Relaxed structures: C2/m As2Te3(100) on Pnnm FeSe2(001)

3 cells of As2Te3(100) on 4 of FeSe2(001), with [001] along [100]; the film is strained by −4.8% and −4.8% in the plane and +4.4% along its normal. The learned potential PET-MAD placed the film on the substrate, for up to three pairs of terminations. DFT then relaxed up to 6 Å on each side of the interface, with the rest of the substrate held and the rest of the film rigid, and the same atoms of each slab alone.

The interface (48 As, 52 Fe, 104 Se and 72 Te atoms), relaxed in r2SCAN+rVV10:
276
Lattice="9.5407 0 0 0 11.4899 0 0 0 67.2" pbc="T T F"
Se 0.958 2.055 6.977
Se 5.728 2.055 6.977
Se 3.812 3.684 6.97
Se 8.583 3.684 6.97
Se 0.958 7.8 6.977
Se 5.728 7.8 6.977
Se 3.812 9.429 6.97
Se 8.583 9.429 6.97
Fe 0 5.743 7.266
Fe 4.77 5.743 7.266
Fe 0 11.488 7.266
Fe 4.77 11.488 7.266
Se 3.379 0.778 8.826
Se 8.15 0.778 8.826
Fe 2.387 2.871 8.759
Fe 7.157 2.871 8.759
Se 1.393 4.964 8.824
Se 6.164 4.964 8.824
Se 3.379 6.523 8.826
Se 8.15 6.523 8.826
Fe 2.387 8.616 8.759
Fe 7.157 8.616 8.759
Se 1.393 10.709 8.824
Se 6.164 10.709 8.824
Fe 0.003 -0.001 10.572
Fe 4.774 -0.001 10.572
Se 1.018 2.126 10.556
Se 5.789 2.126 10.556
Se 3.751 3.62 10.557
Se 8.521 3.62 10.557
Fe 0.003 5.744 10.572
Fe 4.774 5.744 10.572
Se 1.018 7.871 10.556
Se 5.789 7.871 10.556
Se 3.751 9.364 10.557
Se 8.521 9.364 10.557
Se 3.403 0.75 12.349
Se 8.174 0.75 12.349
Fe 2.385 2.873 12.349
Fe 7.156 2.873 12.349
Se 1.367 4.995 12.349
Se 6.137 4.995 12.349
Se 3.403 6.495 12.349
Se 8.174 6.495 12.349
Fe 2.385 8.617 12.349
Fe 7.156 8.617 12.349
Se 1.367 10.74 12.349
Se 6.137 10.74 12.349
Fe 0 0 14.135
Fe 4.77 0 14.135
Se 1.018 2.122 14.135
Se 5.788 2.122 14.135
Se 3.752 3.623 14.135
Se 8.523 3.623 14.135
Fe 0 5.745 14.135
Fe 4.77 5.745 14.135
Se 1.018 7.867 14.135
Se 5.788 7.867 14.135
Se 3.752 9.368 14.135
Se 8.523 9.368 14.135
Se 3.403 0.75 15.921
Se 8.174 0.75 15.921
Fe 2.385 2.873 15.921
Fe 7.156 2.873 15.921
Se 1.367 4.995 15.921
Se 6.137 4.995 15.921
Se 3.403 6.495 15.921
Se 8.174 6.495 15.921
Fe 2.385 8.617 15.921
Fe 7.156 8.617 15.921
Se 1.367 10.74 15.921
Se 6.137 10.74 15.921
Fe 0 0 17.707
Fe 4.77 0 17.707
Se 1.018 2.122 17.707
Se 5.788 2.122 17.707
Se 3.752 3.623 17.707
Se 8.523 3.623 17.707
Fe 0 5.745 17.707
Fe 4.77 5.745 17.707
Se 1.018 7.867 17.707
Se 5.788 7.867 17.707
Se 3.752 9.368 17.707
Se 8.523 9.368 17.707
Se 3.403 0.75 19.493
Se 8.174 0.75 19.493
Fe 2.385 2.873 19.493
Fe 7.156 2.873 19.493
Se 1.367 4.995 19.493
Se 6.137 4.995 19.493
Se 3.403 6.495 19.493
Se 8.174 6.495 19.493
Fe 2.385 8.617 19.493
Fe 7.156 8.617 19.493
Se 1.367 10.74 19.493
Se 6.137 10.74 19.493
Fe 0 0 21.278
Fe 4.77 0 21.278
Se 1.018 2.122 21.278
Se 5.788 2.122 21.278
Se 3.752 3.623 21.278
Se 8.523 3.623 21.278
Fe 0 5.745 21.278
Fe 4.77 5.745 21.278
Se 1.018 7.867 21.278
Se 5.788 7.867 21.278
Se 3.752 9.368 21.278
Se 8.523 9.368 21.278
Se 3.403 0.75 23.064
Se 8.174 0.75 23.064
Fe 2.385 2.873 23.064
Fe 7.156 2.873 23.064
Se 1.367 4.995 23.064
Se 6.137 4.995 23.064
Se 3.403 6.495 23.064
Se 8.174 6.495 23.064
Fe 2.385 8.617 23.064
Fe 7.156 8.617 23.064
Se 1.367 10.74 23.064
Se 6.137 10.74 23.064
Fe 4.76 0 24.84
Se 5.788 2.123 24.842
Se 3.755 3.62 24.843
Se 8.519 3.628 24.844
Fe 0.01 5.742 24.844
Fe 4.779 5.75 24.832
Se 1.019 7.866 24.847
Se 3.752 9.364 24.841
Se 1.017 2.122 24.851
Se 5.799 7.865 24.858
Se 8.512 9.365 24.87
Fe 9.539 11.48 24.867
Se 3.394 0.777 26.576
Se 8.108 0.773 26.611
Fe 2.391 2.871 26.63
Fe 7.152 2.885 26.621
Se 1.389 4.971 26.571
Se 6.156 4.987 26.595
Se 3.407 6.503 26.583
Se 8.178 6.502 26.645
Se 1.391 10.714 26.603
Se 6.13 10.727 26.625
Fe 2.391 8.616 26.651
Fe 7.152 8.615 26.671
Fe 4.692 0.069 28.249
Fe 4.758 5.74 28.181
Fe 0.033 11.431 28.207
Se 0.894 2.107 28.343
Fe 0.129 5.688 28.285
Se 0.945 7.825 28.318
Se 3.827 9.423 28.337
Se 5.81 2.072 28.392
Se 3.871 3.626 28.416
Se 8.538 3.674 28.404
Se 5.736 7.799 28.481
Se 8.505 9.408 28.455
Te 1.889 5.1 30.165
As 0.913 11.043 30.247
Te 3.252 0.818 30.344
Te 2.255 8.667 30.768
As 1.268 2.646 31.114
Te 5.951 6.662 31.937
Te 5.928 2.769 32.018
As 0.598 6.857 31.975
Te 5.846 10.416 32.083
As 4.192 4.674 32.92
As 4.015 0.823 33.154
As 4.01 8.629 33.237
Te 8.68 0.853 33.64
Te 8.654 4.653 33.598
Te 8.625 8.664 33.645
Te 2.12 2.813 33.688
Te 2.101 10.461 33.869
Te 2.136 6.592 34.101
As 6.843 6.637 34.475
As 6.83 2.725 34.581
As 6.741 10.532 34.694
Te 4.942 4.704 35.453
Te 5.024 0.915 35.714
Te 5.079 8.51 35.725
As 0.318 0.852 36.01
As 0.314 4.708 35.967
As 0.354 8.517 35.976
Te 8.385 2.776 37.162
Te 8.385 6.607 37.162
Te 8.385 10.436 37.162
Te 2.984 2.819 38.255
Te 2.984 6.649 38.255
Te 2.984 10.479 38.255
As 1.541 0.882 39.484
As 1.541 4.712 39.484
As 1.541 8.542 39.484
Te 6.269 0.881 39.708
Te 6.269 4.711 39.708
Te 6.269 8.54 39.708
As 4.575 2.792 40.786
As 4.575 6.622 40.786
As 4.575 10.452 40.786
Te 9.167 2.784 41.178
Te 9.167 6.615 41.178
Te 9.167 10.444 41.178
Te 2.756 0.885 41.858
Te 2.756 4.715 41.858
Te 2.756 8.545 41.858
As 7.349 0.891 42.254
As 7.349 4.721 42.254
As 7.349 8.551 42.254
Te 5.654 2.804 43.335
Te 5.654 6.634 43.335
Te 5.654 10.464 43.335
As 0.844 2.805 43.544
As 0.844 6.635 43.544
As 0.844 10.465 43.544
Te 8.949 0.862 44.784
Te 8.949 4.691 44.784
Te 8.949 8.521 44.784
Te 3.547 0.904 45.877
Te 3.547 4.734 45.877
Te 3.547 8.564 45.877
As 2.105 2.797 47.105
As 2.105 6.627 47.105
As 2.105 10.457 47.105
Te 6.833 2.796 47.329
Te 6.833 6.625 47.329
Te 6.833 10.455 47.329
As 5.138 0.877 48.407
As 5.138 4.707 48.407
As 5.138 8.537 48.407
Te 0.19 0.87 48.8
Te 0.19 4.699 48.8
Te 0.19 8.53 48.8
Te 3.32 2.8 49.479
Te 3.32 6.63 49.479
Te 3.32 10.46 49.479
As 7.913 2.806 49.875
As 7.913 6.636 49.875
As 7.913 10.466 49.875
Te 6.217 0.889 50.956
Te 6.217 4.719 50.956
Te 6.217 8.549 50.956
As 1.407 0.89 51.165
As 1.407 4.72 51.165
As 1.407 8.55 51.165
Te 9.512 2.776 52.405
Te 9.512 6.607 52.405
Te 9.512 10.436 52.405
Te 4.111 2.819 53.498
Te 4.111 6.649 53.498
Te 4.111 10.479 53.498
As 2.668 0.882 54.727
As 2.668 4.712 54.727
As 2.668 8.542 54.727
Te 7.445 0.883 55.034
Te 7.445 4.713 55.034
Te 7.445 8.543 55.034
As 5.698 2.801 56.085
As 5.698 6.631 56.085
As 5.698 10.461 56.085
Te 0.723 2.802 56.612
Te 0.723 6.632 56.612
Te 0.723 10.462 56.612
Te 3.853 0.88 57.082
Te 3.853 4.71 57.082
Te 3.853 8.54 57.082
As 8.402 0.888 57.61
As 8.402 4.718 57.61
As 8.402 8.548 57.61
Te 6.639 2.801 58.662
Te 6.639 6.631 58.662
Te 6.639 10.46 58.662
As 1.893 2.804 58.975
As 1.893 6.634 58.975
As 1.893 10.464 58.975
Te 0.435 0.891 60.184
Te 0.435 4.721 60.184
Te 0.435 8.551 60.184

The strained slab of C2/m As2Te3(100) alone (48 As and 72 Te atoms), relaxed in r2SCAN+rVV10:
120
Lattice="9.5407 0 0 0 11.4899 0 0 0 43.2" pbc="T T F"
Te 2.602 0.882 6.833
Te 2.602 4.712 6.834
Te 2.602 8.541 6.835
As 1.152 2.797 8.023
As 1.149 6.627 8.022
As 1.152 10.457 8.024
Te 5.925 2.793 8.311
Te 5.925 6.624 8.311
Te 5.925 10.456 8.312
As 4.179 0.881 9.356
As 4.181 4.711 9.356
As 4.181 8.541 9.356
Te 8.732 0.879 9.898
Te 8.731 4.708 9.9
Te 8.731 8.539 9.9
Te 2.334 2.794 10.38
Te 2.334 6.623 10.377
Te 2.334 10.453 10.38
As 6.876 2.794 10.883
As 6.875 6.624 10.883
As 6.875 10.456 10.883
Te 5.136 0.882 11.936
Te 5.136 4.71 11.935
Te 5.138 8.542 11.935
As 0.341 0.875 12.264
As 0.341 4.705 12.265
As 0.342 8.535 12.265
Te 8.402 2.789 13.45
Te 8.402 6.619 13.45
Te 8.402 10.449 13.45
Te 3.001 2.831 14.543
Te 3.001 6.661 14.543
Te 3.001 10.491 14.543
As 1.559 0.894 15.772
As 1.559 4.724 15.772
As 1.559 8.554 15.772
Te 6.286 0.893 15.995
Te 6.286 4.723 15.995
Te 6.286 8.553 15.995
As 4.592 2.805 17.073
As 4.592 6.635 17.073
As 4.592 10.464 17.073
Te 9.184 2.797 17.466
Te 9.184 6.627 17.466
Te 9.184 10.457 17.466
Te 2.773 0.897 18.145
Te 2.773 4.727 18.145
Te 2.773 8.557 18.145
As 7.366 0.903 18.541
As 7.366 4.733 18.541
As 7.366 8.563 18.541
Te 5.671 2.816 19.623
Te 5.671 6.646 19.623
Te 5.671 10.476 19.623
As 0.861 2.817 19.831
As 0.861 6.647 19.831
As 0.861 10.477 19.831
Te 8.966 0.874 21.071
Te 8.966 4.704 21.071
Te 8.966 8.534 21.071
Te 3.565 0.916 22.164
Te 3.565 4.746 22.164
Te 3.565 8.576 22.164
As 2.122 2.809 23.393
As 2.122 6.639 23.393
As 2.122 10.469 23.393
Te 6.85 2.808 23.617
Te 6.85 6.638 23.617
Te 6.85 10.468 23.617
As 5.155 0.89 24.695
As 5.155 4.72 24.695
As 5.155 8.55 24.695
Te 0.207 0.882 25.087
Te 0.207 4.712 25.087
Te 0.207 8.542 25.087
Te 3.337 2.812 25.767
Te 3.337 6.642 25.767
Te 3.337 10.472 25.767
As 7.93 2.818 26.163
As 7.93 6.648 26.163
As 7.93 10.478 26.163
Te 6.234 0.901 27.244
Te 6.234 4.731 27.244
Te 6.234 8.561 27.244
As 1.424 0.902 27.453
As 1.424 4.732 27.453
As 1.424 8.562 27.453
Te 9.529 2.789 28.693
Te 9.529 6.619 28.693
Te 9.529 10.449 28.693
Te 4.128 2.831 29.786
Te 4.128 6.661 29.786
Te 4.128 10.491 29.786
As 2.686 0.894 31.014
As 2.686 4.724 31.014
As 2.686 8.554 31.014
Te 7.462 0.895 31.321
Te 7.462 4.725 31.321
Te 7.462 8.555 31.321
As 5.716 2.813 32.373
As 5.716 6.643 32.373
As 5.716 10.473 32.373
Te 0.74 2.814 32.9
Te 0.74 6.644 32.9
Te 0.74 10.474 32.9
Te 3.87 0.892 33.37
Te 3.87 4.723 33.37
Te 3.87 8.553 33.37
As 8.419 0.901 33.898
As 8.419 4.731 33.898
As 8.419 8.561 33.898
Te 6.657 2.813 34.95
Te 6.657 6.643 34.95
Te 6.657 10.473 34.95
As 1.91 2.817 35.262
As 1.91 6.646 35.262
As 1.91 10.476 35.262
Te 0.452 0.903 36.471
Te 0.452 4.733 36.471
Te 0.452 8.563 36.471
